Relaxed structures: bilayer CrSiTe3

The layers stand free in vacuum.

One layer alone (2 Cr, 2 Si and 6 Te atoms), relaxed in r2SCAN+rVV10:
10
Lattice="6.7987 0 0 -3.3993 5.8878 0 0 0 25.92" pbc="T T F"
Te 2.175 0.158 14.724
Te 5.574 1.804 14.724
Te 2.449 3.925 14.724
Si 0 3.925 15.318
Cr 0 0 16.453
Cr 3.399 1.963 16.453
Si 0 3.925 17.587
Te 4.624 0.158 18.182
Te 1.225 1.804 18.182
Te 4.35 3.925 18.182
